Relaxed structures from a DFT study of these cases:
- a regular Si-Si bond with added F near the interface of SiO2 on Si(001)
- a regular Si-Si bond near the interface of SiO2 on Si(001)

They can include metastable forms and reference structures, such as a clean host or a free molecule. Learned potentials proposed many of the starting structures, and made any amorphous part.

A periodic cell (FH6O86Si166, charge +1), relaxed in r2SCAN:
259
Lattice="12.1738 0 0 0 12.1738 0 -0.3008 0.1299 29.8115" pbc="T T T"
O 5.971 6.082 0.095
Si 9.358 11.273 0.094
O 3.813 1.42 0.2
Si 2.461 8.968 0.385
O 10.408 10.097 0.445
Si 2.264 0.951 0.518
Si 4.483 5.564 0.628
Si 11.728 7.698 0.616
Si 7.108 10.595 0.606
Si 5.29 1.947 0.689
Si 11.908 3.93 0.712
Si 7.459 6.633 0.653
Si 9.561 3.295 0.874
O 9.888 0.301 1.028
Si 2.329 11.014 1.65
Si 3.51 7.356 1.803
Si 6.111 0.104 1.915
Si 1.116 2.459 1.933
Si 7.192 8.614 1.901
Si 10.904 9.461 1.895
Si 8.411 4.979 2.017
Si 12.103 5.889 1.967
Si 4.821 3.755 2.07
Si 9.663 1.413 2.21
Si 0.517 10.47 3.116
Si 4.167 11.586 3.133
Si 1.762 6.66 3.246
Si 5.311 8.039 3.209
Si 2.913 3.162 3.309
Si 9.027 9.131 3.295
Si 7.802 0.715 3.425
Si 11.584 1.811 3.435
Si 6.646 4.303 3.404
Si 10.244 5.58 3.363
Si 1.146 8.613 4.476
Si 3.54 1.243 4.557
Si 5.961 6.208 4.603
Si 4.745 9.825 4.612
Si 10.872 3.707 4.673
Si 2.353 4.936 4.722
Si 9.641 7.382 4.715
Si 8.437 10.986 4.657
Si -0.046 12.139 4.706
Si 7.205 2.502 4.79
Si 11.525 8.085 5.913
Si 1.774 0.631 6.016
Si 5.328 1.851 6.017
Si 0.497 4.329 6.045
Si 4.195 5.544 6.033
Si 7.763 6.799 5.997
Si 2.925 9.175 5.958
Si 6.584 10.397 5.993
Si 10.258 11.597 6.028
Si 9.077 3.097 6.072
Si 8.347 4.948 7.332
Si -0.044 6.274 7.256
Si 5.975 0.036 7.374
Si 9.66 1.248 7.407
Si 1.14 2.474 7.384
Si 4.772 3.689 7.379
Si 3.551 7.362 7.374
Si 7.18 8.59 7.395
Si 10.877 9.797 7.399
Si 2.358 10.978 7.375
Si 10.133 5.955 8.432
Si 7.81 0.654 8.731
Si 2.965 3.065 8.748
Si 1.734 6.714 8.747
Si 9.015 9.223 8.742
Si 4.172 11.57 8.75
Si 11.537 1.716 8.755
Si 6.589 4.295 8.766
Si 5.375 7.948 8.763
Si 0.55 10.346 8.75
F 10.857 4.648 9.363
Si 3.569 1.233 10.103
Si 7.228 2.465 10.108
Si 2.357 4.87 10.113
Si 5.964 6.104 10.135
Si 9.587 7.416 10.145
Si 1.134 8.522 10.101
Si 4.782 9.765 10.123
Si 8.421 11.033 10.113
Si -0.038 12.126 10.156
Si 11.047 3.265 10.426
Si 1.774 0.622 11.512
Si 5.398 1.836 11.459
Si 9.02 3.043 11.541
Si 4.155 5.481 11.528
Si 7.798 6.668 11.509
Si 11.488 7.896 11.457
Si 2.956 9.116 11.457
Si 6.609 10.384 11.472
Si 10.264 11.586 11.477
Si 0.668 4.191 11.609
Si -0.04 6.066 12.83
Si 7.188 8.535 12.805
Si 10.835 9.726 12.792
Si 2.349 10.926 12.8
Si 6.002 12.208 12.843
Si 9.693 1.236 12.879
Si 4.812 3.624 12.863
Si 8.456 4.863 12.941
Si 3.532 7.329 12.871
Si 1.255 2.401 12.996
Si 8.992 9.166 14.144
Si 0.505 10.298 14.112
Si 7.827 0.708 14.198
Si 10.361 5.487 14.219
Si 5.376 7.958 14.186
Si 4.156 11.53 14.16
Si 11.511 1.871 14.261
Si 6.584 4.21 14.295
Si 1.738 6.674 14.267
Si 3.104 2.976 14.354
Si 5.982 6.146 15.513
Si 9.725 7.377 15.465
Si 8.374 11.029 15.469
Si -0.091 12.118 15.457
Si 2.516 4.87 15.627
Si 1.054 8.521 15.583
Si 4.787 9.76 15.58
Si 3.622 1.065 15.677
Si 10.931 3.69 15.67
Si 7.159 2.369 15.768
Si 7.947 6.567 16.681
Si 1.788 0.079 16.844
Si 2.838 9.326 16.844
Si 6.453 10.9 16.818
Si 10.283 11.413 16.756
Si 8.894 3.527 16.916
Si 11.256 8.438 16.918
Si 5.565 1.024 17.04
Si 0.694 4.307 16.954
Si 4.314 5.552 17.043
O 8.288 5.035 17.147
O 10.733 9.931 17.285
O 2.33 10.793 17.35
O 0.425 5.77 17.615
H 4.805 4.317 17.725
H 10.033 0.131 17.919
O 7.856 7.599 17.938
O 1.272 0.745 18.233
O 1.043 3.329 18.211
O 3.072 8.393 18.181
O 6.904 10.135 18.208
O 11.356 7.82 18.423
O 9.235 3.075 18.45
Si 4.151 7.278 18.683
Si 7.04 8.65 18.849
Si 11.725 6.319 18.862
O 10.386 5.435 18.972
O 5.543 8.056 18.979
Si 1.594 2.079 19.075
Si 4.62 1.345 19.232
O 3.207 2.185 19.245
Si 9.68 4.131 19.613
O 4.34 12.015 19.812
O 5.625 2.146 20.216
O 0.424 6.297 20.197
O 3.718 6.698 20.155
O 7.846 8.785 20.236
O 8.411 4.64 20.441
O 0.803 1.97 20.48
O 10.778 3.408 20.511
H 2.138 11.012 20.589
O 6.07 5.705 20.806
O 10.6 0.864 21.141
O 8.009 1.467 21.065
H 2.418 7.94 21.111
O 8.722 11.139 21.112
Si 3.47 11.386 21.059
Si 11.547 2.187 21.206
Si 4.712 6.345 21.413
Si 6.569 2.03 21.528
Si 7.281 4.924 21.537
Si 8.132 9.696 21.547
Si 9.114 0.433 21.641
Si 0.545 6.923 21.682
O 4.213 10.087 21.672
O 1.725 8.018 21.775
O 6.755 3.515 22.142
O 11.327 7.64 22.062
O 3.364 0.35 22.208
O 5.08 7.698 22.204
O 4.006 5.241 22.35
O 6.729 9.829 22.325
O 9.211 9.045 22.535
O 5.879 1.071 22.647
Si 5.243 9.259 22.59
O 11.78 2.642 22.739
O 0.781 5.656 22.659
O 7.789 5.854 22.763
Si 4.351 1.133 23.215
O 3.911 2.682 23.177
O 9.978 4.579 23.201
Si 10.406 8.238 23.233
O 9.019 0.526 23.256
Si 3.878 4.224 23.604
Si 10.996 3.51 23.862
Si 8.964 5.659 23.86
O 9.749 7.043 24.117
Si 1.075 5.292 24.197
O 11.305 9.151 24.231
O 4.979 9.434 24.187
O 2.456 4.485 24.313
O 11.283 0.236 24.461
Si 9.833 0.934 24.582
O 4.254 0.449 24.686
O 10.077 2.522 24.746
O 5.045 4.505 24.699
O -0.097 4.313 24.756
O 1.136 6.657 25.042
O 1.694 12.006 24.954
O 4.812 7.054 25.123
O 8.386 5.116 25.259
Si 5.436 8.511 25.442
O 7.064 8.501 25.591
Si 0.217 12.168 25.598
Si 11.184 9.389 25.838
Si 3.084 12.284 25.754
O 9.034 0.452 25.878
Si 4.948 5.628 25.863
O 9.589 9.445 26.091
O -0.24 10.763 26.304
O 0.308 1.334 26.549
Si 1.114 7.384 26.482
O 2.259 8.529 26.494
O 11.862 8.146 26.646
Si 8.072 9.273 26.606
O 2.907 1.407 26.722
Si 7.749 5.08 26.734
O 3.305 11.015 26.727
O 3.676 5.279 26.777
O 6.283 5.755 26.756
O 7.446 10.754 26.82
O 4.819 8.98 26.87
O 7.458 3.557 27.174
Si 3.324 9.486 27.24
Si 8.257 12.107 27.17
Si 1.551 1.946 27.435
O 1.744 3.566 27.6
O 1.381 6.226 27.607
O 7.241 1.04 27.75
Si 2.471 5.02 27.809
O 8.737 5.873 27.754
O 8.168 8.475 28.009
O 9.315 11.769 28.349
Si 7.276 2.522 28.389
Si 8.738 7.157 28.772
O 3.025 9.39 28.834
O 1.262 1.238 28.869
H -0.163 4.301 29.117
O 5.891 2.639 29.24
H 6.011 10.523 29.179
O 8.557 2.789 29.338
O 3.151 5.149 29.28
O 10.265 7.428 29.315
O 0.663 8.482 29.801

A periodic cell (FH6O86Si166, net moment 1 μB), relaxed in r2SCAN:
259
Lattice="12.1738 0 0 0 12.1738 0 -0.3008 0.1299 29.8115" pbc="T T T"
O 0.971 8.328 0
O 5.977 6.071 0.094
Si 9.366 11.248 0.1
O 3.818 1.396 0.205
Si 2.467 8.95 0.398
Si 2.268 0.931 0.531
O 10.423 10.088 0.473
Si 4.489 5.555 0.63
Si 11.732 7.678 0.629
Si 7.118 10.569 0.615
Si 5.299 1.926 0.688
Si 11.914 3.912 0.727
Si 7.465 6.619 0.665
Si 9.565 3.286 0.887
O 9.883 0.309 0.994
Si 2.329 10.988 1.679
Si 3.523 7.342 1.824
Si 6.12 0.081 1.916
Si 1.12 2.439 1.948
Si 7.203 8.593 1.923
Si 10.911 9.435 1.921
Si 8.418 4.966 2.028
Si 12.107 5.87 1.986
Si 4.83 3.739 2.066
Si 9.667 1.391 2.208
Si 4.18 11.565 3.138
Si 5.33 8.011 3.235
Si 0.522 10.42 3.157
Si 2.93 3.143 3.307
Si 1.771 6.643 3.257
Si 9.039 9.09 3.321
Si 7.811 0.684 3.426
Si 11.583 1.779 3.442
Si 6.651 4.284 3.406
Si 10.25 5.553 3.385
Si 1.134 8.558 4.542
Si 3.554 1.224 4.563
Si 5.996 6.179 4.64
Si 4.754 9.81 4.624
Si 10.875 3.672 4.692
Si 2.372 4.914 4.721
Si 8.447 10.958 4.668
Si -0.043 12.111 4.724
Si 7.214 2.476 4.783
Si 9.647 7.345 4.756
Si 1.784 0.618 6.018
Si 5.34 1.837 6.019
Si 0.524 4.306 6.033
Si 4.208 5.533 6.038
Si 11.524 7.974 6
Si 2.942 9.156 5.972
Si 6.595 10.37 6.005
Si 10.265 11.55 6.047
Si 9.062 3.077 6.082
Si 7.801 6.729 6.06
Si 9.668 1.225 7.395
Si 1.138 2.459 7.378
Si 4.777 3.674 7.383
Si 8.44 4.909 7.426
Si -0.074 6.139 7.359
Si 3.563 7.352 7.384
Si 7.205 8.563 7.405
Si 10.888 9.752 7.424
Si 2.366 10.972 7.377
Si 5.989 12.196 7.381
Si 7.82 0.646 8.738
Si 11.484 1.845 8.748
Si 2.966 3.066 8.744
Si 6.602 4.275 8.753
Si 10.291 5.531 8.771
Si 1.744 6.721 8.755
Si 5.392 7.936 8.761
Si 9.031 9.16 8.77
Si 0.542 10.408 8.758
Si 4.176 11.569 8.751
Si -0.073 0.052 10.124
Si 3.559 1.234 10.1
Si 7.221 2.463 10.119
Si 10.876 3.661 10.113
Si 2.39 4.88 10.116
F -0.097 6.116 10.114
Si 5.983 6.091 10.134
Si 9.6 7.329 10.135
Si 1.146 8.577 10.091
Si 4.798 9.762 10.12
Si 8.441 11.011 10.105
Si 11.489 7.9 11.439
Si 1.743 0.656 11.497
Si 5.385 1.843 11.452
Si 9.051 3.089 11.474
Si 0.563 4.279 11.476
Si 4.178 5.48 11.523
Si 7.801 6.689 11.514
Si 2.96 9.144 11.451
Si 6.616 10.4 11.467
Si 10.26 11.626 11.47
Si 9.679 1.295 12.835
Si -0.028 6.097 12.848
Si 7.18 8.551 12.799
Si 10.835 9.75 12.755
Si 2.335 10.958 12.78
Si 5.996 12.224 12.836
Si 1.19 2.485 12.898
Si 4.809 3.633 12.862
Si 8.451 4.868 12.918
Si 3.526 7.336 12.853
Si 8.995 9.203 14.126
Si 0.488 10.325 14.098
Si 4.137 11.554 14.146
Si 7.828 0.743 14.173
Si 11.502 1.897 14.221
Si 10.36 5.508 14.213
Si 5.365 7.977 14.179
Si 3.051 3.002 14.299
Si 6.588 4.222 14.285
Si 1.741 6.691 14.283
Si 9.716 7.405 15.443
Si 8.363 11.059 15.447
Si -0.102 12.15 15.434
Si 5.977 6.159 15.496
Si 3.594 1.102 15.646
Si 2.518 4.882 15.621
Si 1.048 8.55 15.567
Si 4.768 9.782 15.563
Si 10.926 3.701 15.653
Si 7.153 2.39 15.759
Si 7.945 6.588 16.67
Si 10.274 11.44 16.736
Si 1.772 0.108 16.825
Si 2.822 9.359 16.841
Si 6.438 10.926 16.797
Si 8.894 3.547 16.903
Si 0.687 4.322 16.941
Si 11.244 8.466 16.907
Si 5.542 1.05 17.014
Si 4.318 5.567 17.038
O 8.297 5.061 17.144
O 10.726 9.96 17.279
O 2.322 10.828 17.35
O 0.402 5.786 17.6
H 4.819 4.353 17.751
H 10.024 0.153 17.904
O 7.836 7.613 17.934
O 1.259 0.774 18.22
O 1.04 3.364 18.22
O 3.062 8.421 18.179
O 6.889 10.157 18.191
O 9.23 3.099 18.446
O 11.345 7.844 18.414
Si 4.141 7.3 18.669
Si 11.715 6.342 18.848
Si 7.025 8.675 18.834
O 10.376 5.465 18.992
O 5.529 8.084 18.987
Si 1.586 2.101 19.065
Si 4.612 1.355 19.212
O 3.199 2.195 19.252
Si 9.672 4.15 19.608
O 4.338 12.027 19.811
O 3.709 6.716 20.148
O 5.621 2.15 20.204
O 0.428 6.32 20.179
O 7.833 8.812 20.223
O 8.403 4.647 20.446
O 0.795 1.985 20.474
O 10.766 3.423 20.513
H 2.14 11.01 20.583
O 6.064 5.721 20.802
O 10.593 0.876 21.141
O 8.004 1.482 21.073
H 2.413 7.956 21.104
O 8.714 11.152 21.122
Si 3.469 11.394 21.052
Si 11.54 2.201 21.198
Si 4.702 6.358 21.401
Si 6.556 2.038 21.518
Si 7.268 4.932 21.534
Si 8.125 9.705 21.54
Si 9.11 0.447 21.645
Si 0.544 6.93 21.667
O 4.215 10.101 21.679
O 1.725 8.024 21.775
O 6.734 3.524 22.136
O 11.324 7.641 22.055
O 3.351 0.353 22.207
O 5.067 7.703 22.207
O 3.999 5.246 22.336
O 6.728 9.826 22.333
O 9.209 9.045 22.521
O 5.869 1.076 22.639
O 0.779 5.661 22.643
Si 5.239 9.263 22.593
O 11.774 2.649 22.735
O 7.775 5.854 22.767
Si 4.342 1.136 23.208
O 3.902 2.685 23.171
O 9.967 4.577 23.202
Si 10.4 8.238 23.223
O 9.021 0.537 23.261
Si 3.874 4.23 23.59
Si 10.993 3.514 23.859
Si 8.955 5.659 23.859
O 9.742 7.043 24.108
Si 1.073 5.3 24.182
O 11.3 9.149 24.222
O 4.978 9.433 24.192
O 2.453 4.492 24.3
O 11.294 0.241 24.455
Si 9.842 0.936 24.586
O 4.251 0.451 24.681
O -0.099 4.325 24.747
O 5.043 4.507 24.684
O 10.085 2.524 24.754
O 1.14 6.666 25.026
O 1.698 11.997 24.956
O 4.806 7.05 25.126
O 8.385 5.116 25.262
Si 5.434 8.505 25.445
O 7.061 8.488 25.593
Si 0.22 12.162 25.598
Si 11.182 9.382 25.83
Si 3.088 12.278 25.754
O 9.057 0.44 25.885
Si 4.945 5.62 25.858
O 9.587 9.43 26.084
O -0.244 10.756 26.296
Si 1.117 7.379 26.474
O 2.261 8.524 26.494
O 0.313 1.324 26.556
O 11.864 8.14 26.636
Si 8.072 9.261 26.607
O 2.911 1.398 26.724
Si 7.748 5.072 26.738
O 3.311 11.007 26.724
O 3.673 5.26 26.767
O 6.279 5.744 26.752
O 7.449 10.746 26.805
O 4.82 8.973 26.874
O 7.459 3.547 27.171
Si 3.325 9.48 27.247
Si 8.274 12.088 27.173
Si 1.557 1.933 27.446
O 1.748 3.553 27.606
O 1.38 6.212 27.589
O 7.27 1.029 27.753
Si 2.472 5.011 27.807
O 8.733 5.868 27.755
O 8.173 8.467 28.01
O 9.325 11.718 28.345
Si 7.288 2.513 28.392
Si 8.74 7.149 28.783
O 3.02 9.383 28.837
O 1.272 1.217 28.875
H -0.156 4.281 29.13
O 5.894 2.613 29.229
H 6.031 10.486 29.182
O 8.564 2.796 29.337
O 3.155 5.156 29.273
O 10.269 7.42 29.317

A periodic cell (FH6O86Si166, net moment 1 μB), relaxed in r2SCAN:
259
Lattice="12.1738 0 0 0 12.1738 0 -0.3008 0.1299 29.8115" pbc="T T T"
O 5.969 6.062 0.092
Si 9.362 11.245 0.099
O 3.813 1.393 0.207
Si 2.46 8.947 0.394
Si 2.264 0.928 0.531
O 10.42 10.083 0.466
Si 4.482 5.548 0.631
Si 11.726 7.672 0.625
Si 7.115 10.564 0.613
Si 5.294 1.923 0.691
Si 11.908 3.909 0.728
Si 7.457 6.612 0.661
Si 9.558 3.281 0.889
O 9.878 0.301 1
Si 2.324 10.983 1.677
Si 3.514 7.338 1.819
Si 6.119 0.075 1.915
Si 1.114 2.435 1.948
Si 7.194 8.585 1.917
Si 10.905 9.429 1.914
Si 8.409 4.963 2.029
Si 12.1 5.867 1.986
Si 4.822 3.734 2.071
Si 9.663 1.387 2.211
Si 0.514 10.418 3.148
Si 4.18 11.558 3.134
Si 5.318 8.008 3.231
Si 2.92 3.137 3.313
Si 1.763 6.641 3.256
Si 9.031 9.083 3.312
Si 7.805 0.685 3.428
Si 11.579 1.778 3.444
Si 6.642 4.282 3.411
Si 10.24 5.553 3.383
Si 1.123 8.557 4.537
Si 3.554 1.211 4.556
Si 5.974 6.178 4.639
Si 4.749 9.801 4.626
Si 10.874 3.677 4.691
Si 2.352 4.911 4.723
Si 8.437 10.949 4.659
Si -0.046 12.103 4.718
Si 7.21 2.477 4.792
Si 9.644 7.346 4.755
Si 1.788 0.596 6.006
Si 5.331 1.834 6.021
Si 0.509 4.305 6.046
Si 4.19 5.519 6.046
Si 7.782 6.744 6.046
Si 11.52 7.983 6.003
Si 2.931 9.149 5.972
Si 6.591 10.369 6.009
Si 10.253 11.547 6.03
Si 9.064 3.076 6.087
Si 9.64 1.202 7.388
Si 1.129 2.417 7.364
Si 4.765 3.663 7.396
Si 8.386 4.914 7.405
Si 12.069 6.156 7.391
Si 3.562 7.351 7.387
Si 7.2 8.562 7.414
Si 10.875 9.758 7.415
Si 2.355 10.955 7.38
Si 5.975 12.191 7.384
Si 7.799 0.647 8.741
Si 11.457 1.764 8.735
Si 10.184 5.583 8.738
Si 2.947 3.067 8.75
Si 6.583 4.271 8.767
Si 1.754 6.719 8.757
Si 5.39 7.935 8.773
Si 9.037 9.168 8.774
Si 0.534 10.372 8.761
Si 4.164 11.567 8.753
F 0.314 4.234 8.91
Si 11.073 3.751 9.986
Si 3.574 1.244 10.099
Si 7.263 2.479 10.134
Si 5.998 6.098 10.147
Si 1.134 8.537 10.098
Si 4.785 9.761 10.124
Si 8.432 11.013 10.107
Si -0.073 12.188 10.129
Si 2.387 4.895 10.158
Si 9.614 7.34 10.151
Si 9.145 3.139 11.41
Si 1.747 0.668 11.491
Si 5.402 1.854 11.452
Si 4.192 5.502 11.536
Si 7.819 6.687 11.529
Si 11.487 7.918 11.465
Si 2.952 9.136 11.457
Si 6.612 10.398 11.472
Si 10.257 11.623 11.475
Si 0.596 4.278 11.579
Si 6.006 0.058 12.833
Si 9.692 1.328 12.803
Si 7.183 8.552 12.806
Si 10.833 9.758 12.776
Si 2.339 10.967 12.775
Si 1.209 2.472 12.944
Si 4.825 3.644 12.864
Si 8.468 4.851 12.907
Si -0.026 6.116 12.859
Si 3.541 7.349 12.873
Si 8.995 9.195 14.136
Si 0.504 10.328 14.102
Si 4.147 11.557 14.146
Si 7.845 0.759 14.159
Si 11.495 1.899 14.23
Si 10.353 5.516 14.207
Si 5.376 7.983 14.192
Si 3.074 3.011 14.316
Si 6.599 4.228 14.286
Si 1.749 6.713 14.282
Si 8.378 11.074 15.435
Si -0.099 12.152 15.433
Si 5.986 6.161 15.506
Si 9.719 7.402 15.459
Si 3.61 1.105 15.649
Si 2.517 4.896 15.623
Si 1.056 8.561 15.582
Si 4.78 9.791 15.57
Si 10.933 3.714 15.653
Si 7.168 2.396 15.755
Si 7.947 6.586 16.678
Si 10.28 11.443 16.739
Si 1.779 0.115 16.824
Si 2.832 9.37 16.848
Si 6.456 10.932 16.792
Si 8.903 3.552 16.905
Si 0.691 4.331 16.943
Si 11.251 8.47 16.911
Si 5.557 1.053 17.015
Si 4.316 5.579 17.038
O 8.298 5.06 17.157
O 10.723 9.962 17.282
O 2.331 10.839 17.356
O 0.406 5.796 17.602
H 4.805 4.36 17.752
H 10.03 0.16 17.904
O 7.844 7.609 17.946
O 1.255 0.787 18.212
O 1.048 3.376 18.223
O 3.067 8.434 18.187
O 6.913 10.16 18.183
O 9.25 3.099 18.444
O 11.351 7.852 18.42
Si 4.147 7.312 18.672
Si 7.034 8.679 18.835
Si 11.721 6.349 18.852
O 10.383 5.47 18.997
O 5.534 8.099 18.985
Si 1.589 2.108 19.064
Si 4.618 1.356 19.211
O 3.203 2.192 19.248
Si 9.681 4.152 19.608
O 4.347 12.027 19.809
O 3.717 6.725 20.149
O 5.623 2.154 20.205
O 0.436 6.326 20.182
O 7.835 8.817 20.228
O 8.406 4.644 20.442
O 0.799 1.988 20.473
O 10.773 3.429 20.519
H 2.147 11.012 20.577
O 6.069 5.722 20.8
Si 3.474 11.394 21.049
O 10.596 0.88 21.14
O 8.005 1.48 21.069
H 2.413 7.963 21.114
O 8.723 11.152 21.128
Si 11.545 2.204 21.2
Si 4.708 6.361 21.401
Si 6.559 2.039 21.518
Si 7.273 4.932 21.531
Si 8.128 9.708 21.546
Si 9.114 0.451 21.645
Si 0.545 6.933 21.671
O 4.216 10.101 21.678
O 1.727 8.027 21.786
O 6.739 3.524 22.135
O 11.323 7.641 22.056
O 3.355 0.355 22.202
O 5.078 7.705 22.208
O 4.004 5.25 22.335
O 6.73 9.836 22.336
O 9.206 9.042 22.528
O 5.871 1.078 22.639
O 0.777 5.661 22.645
Si 5.242 9.266 22.594
O 11.779 2.647 22.739
O 7.782 5.854 22.764
Si 4.343 1.138 23.206
O 3.904 2.687 23.167
O 9.969 4.572 23.205
Si 10.4 8.235 23.227
O 9.022 0.547 23.261
Si 3.877 4.231 23.587
Si 10.997 3.512 23.863
Si 8.956 5.654 23.86
O 9.745 7.038 24.111
Si 1.075 5.3 24.183
O 11.3 9.147 24.225
O 4.977 9.433 24.193
O 2.455 4.493 24.297
O 11.289 0.234 24.457
Si 9.841 0.936 24.588
O 4.248 0.452 24.678
O -0.096 4.324 24.75
O 5.043 4.507 24.684
O 10.091 2.523 24.761
O 1.14 6.666 25.027
O 1.695 11.995 24.955
O 4.802 7.05 25.127
O 8.38 5.111 25.259
Si 5.432 8.504 25.445
O 7.059 8.487 25.593
Si 0.218 12.158 25.599
Si 11.18 9.379 25.834
Si 3.085 12.277 25.752
O 9.05 0.44 25.884
Si 4.943 5.619 25.858
O 9.585 9.428 26.087
O -0.244 10.753 26.299
Si 1.116 7.377 26.475
O 2.259 8.523 26.493
O 0.31 1.32 26.555
O 11.862 8.136 26.638
Si 8.07 9.259 26.608
O 2.908 1.396 26.722
Si 7.744 5.069 26.736
O 3.31 11.006 26.721
O 3.671 5.256 26.767
O 6.277 5.743 26.751
O 7.447 10.744 26.807
O 4.818 8.971 26.875
O 7.453 3.545 27.173
Si 3.323 9.479 27.246
Si 8.269 12.088 27.173
Si 1.554 1.93 27.445
O 1.743 3.55 27.604
O 1.379 6.21 27.589
O 7.262 1.027 27.753
Si 2.469 5.007 27.807
O 8.731 5.864 27.752
O 8.168 8.463 28.01
O 9.322 11.723 28.346
Si 7.281 2.51 28.394
Si 8.734 7.144 28.781
O 3.016 9.382 28.835
O 1.269 1.214 28.874
H -0.164 4.279 29.131
O 5.889 2.612 29.233
H 6.026 10.485 29.181
O 8.558 2.791 29.339
O 3.149 5.147 29.274
O 10.264 7.414 29.314
O 0.664 8.454 29.807
